Relaxed crystal structures

Ag6SiO4(SO4) (I41/amd), relaxed in r2SCAN+rVV10:
{"group": "I4_1/amd", "origin": 2, "cell": {"a": 6.879, "c": 17.993}, "sites": [["Ag", "8e", 0, 0.25, 0.1078], ["Ag", "16f", 0.2074, 0, 0], ["Si", "4a", 0, 0.75, 0.125], ["S", "4b", 0, 0.25, 0.375], ["O", "16h", 0, 0.0524, 0.8239], ["O", "16h", 0, 0.0736, 0.4225]]}

BaAg2(O2)Br2 (I4/mmm), relaxed in r2SCAN+rVV10:
{"group": "I4/mmm", "cell": {"a": 3.872, "c": 19.374}, "sites": [["Ba", "2a", 0, 0, 0], ["Br", "4e", 0, 0, 0.1746], ["Ag", "4e", 0, 0, 0.3326], ["O", "4e", 0, 0, 0.4608]]}

Ag3NOF8 (P4/n), relaxed in r2SCAN+rVV10:
{"group": "P4/n", "origin": 2, "cell": {"a": 5.633, "c": 11.255}, "sites": [["Ag", "4f", 0.25, 0.75, 0.2668], ["Ag", "2c", 0.25, 0.25, 0.5002], ["N", "2c", 0.25, 0.25, 0.0865], ["O", "2c", 0.25, 0.25, 0.9906], ["F", "8g", 0.431, 0.9191, 0.1485], ["F", "8g", 0.4267, 0.9261, 0.3872]]}

Ag2NOF7 (P1), relaxed in r2SCAN+rVV10:
{"group": "P1", "cell": {"a": 9.184, "b": 4.512, "c": 3.703, "alpha": 81.01, "beta": 107.32, "gamma": 89.13}, "sites": [["Ag", "1a", 0.1926, 0.818, 0.107], ["Ag", "1a", 0.8279, 0.6711, 0.6939], ["F", "1a", -0.021, -0.019, -0.1867], ["F", "1a", 0.171, 0.533, 0.7707], ["F", "1a", 0.932, 0.4571, 0.1885], ["F", "1a", 0.2254, 0.1031, 0.4489], ["F", "1a", 0.7228, -0.1088, 0.1956], ["F", "1a", 0.4051, 0.6781, 0.3434], ["F", "1a", 0.6783, 0.3711, 0.6052], ["N", "1a", 0.5198, 0.4245, -0.0377], ["O", "1a", 0.4705, 0.2095, 0.9738]]}

Ag3NOF10 (P1), relaxed in r2SCAN+rVV10:
{"group": "P1", "cell": {"a": 12.985, "b": 4.337, "c": 3.715, "alpha": 77.74, "beta": 102.51, "gamma": 90.89}, "sites": [["Ag", "1a", 0, 0, 0], ["Ag", "1a", 0.2545, 0.1819, 0.3086], ["Ag", "1a", 0.745, 0.7941, 0.7218], ["F", "1a", 0.1048, 0.3313, 0.1206], ["F", "1a", 0.8971, 0.6654, 0.875], ["F", "1a", 0.0639, 0.7654, 0.4852], ["F", "1a", 0.9378, 0.2364, 0.5147], ["F", "1a", 0.2247, 0.8974, 0.9771], ["F", "1a", 0.7789, 0.0771, 0.0531], ["F", "1a", 0.29, 0.465, 0.6466], ["F", "1a", 0.7078, 0.5159, 0.3797], ["F", "1a", 0.4016, 0.0455, 0.4462], ["F", "1a", 0.5959, 0.9121, 0.6112], ["N", "1a", 0.4935, 0.8467, 1.0431], ["O", "1a", 0.4778, 0.598, 0.0909]]}

CaAg2(O2)Br2 (C2/m), relaxed in r2SCAN+rVV10:
{"group": "I2/m", "cell": {"a": 4.152, "b": 3.781, "c": 17.283, "beta": 82.09}, "sites": [["Ca", "2a", 0, 0, 0], ["Br", "4i", 0.0504, 0, 0.1693], ["Ag", "4i", 0.9468, 0, 0.3456], ["O", "4i", 0.1584, 0, 0.5153]]}

Ag2NOF7 (P21), relaxed in r2SCAN+rVV10:
{"group": "P2_1", "cell": {"a": 4.465, "b": 17.627, "c": 3.723, "beta": 81.4}, "sites": [["Ag", "2a", 0.4412, 0.1068, 0.4751], ["Ag", "2a", 0.2528, 0.9245, 0.3495], ["F", "2a", 0.5809, 0.0015, 0.3348], ["F", "2a", 0.1506, 0.0976, 0.1548], ["F", "2a", 0.7334, 0.1221, 0.7925], ["F", "2a", 0.329, 0.2125, 0.5537], ["F", "2a", 0.0577, 0.978, 0.76], ["F", "2a", 0.4496, 0.8703, 0.9349], ["F", "2a", 0.9411, 0.8474, 0.3968], ["N", "2a", 0.0917, 0.2672, 0.0853], ["O", "2a", 0.8672, 0.2434, 0.1271]]}

Ag2NOF7 (C2), relaxed in r2SCAN+rVV10:
{"group": "I2", "cell": {"a": 9.867, "b": 4.582, "c": 7.493, "beta": 86.74}, "sites": [["Ag", "4c", 0.1583, 0.8345, 0.9364], ["F", "2a", 0, 0.0906, 0], ["F", "4c", 0.0343, 0.6091, 0.8046], ["F", "4c", 0.2745, 0.0557, 0.0796], ["F", "4c", 0.3052, 0.5888, 0.8574], ["N", "2b", 0, 0.6621, 0.5], ["O", "2b", 0, 0.8968, 0.5]]}

Ag2NOF7 (P1), relaxed in r2SCAN+rVV10:
{"group": "P1", "cell": {"a": 6.198, "b": 4.324, "c": 7.921, "alpha": 77.39, "beta": 123.93, "gamma": 79.86}, "sites": [["Ag", "1a", 0.3166, 0.6762, 0.0947], ["Ag", "1a", 0.7031, 1.0623, 0.9245], ["F", "1a", 0.081, 0.0964, 0.0658], ["F", "1a", -0.0115, 0.747, 0.8082], ["F", "1a", 0.9026, 0.6294, 0.1644], ["F", "1a", 0.6322, 0.5989, 0.3846], ["F", "1a", 0.5046, 0.4928, 0.6854], ["F", "1a", 0.5212, 0.2702, 0.1112], ["F", "1a", 0.3564, 1.0029, 0.8082], ["N", "1a", 0.0387, 0.7087, 0.5428], ["O", "1a", -0.0078, 0.9712, 0.4587]]}
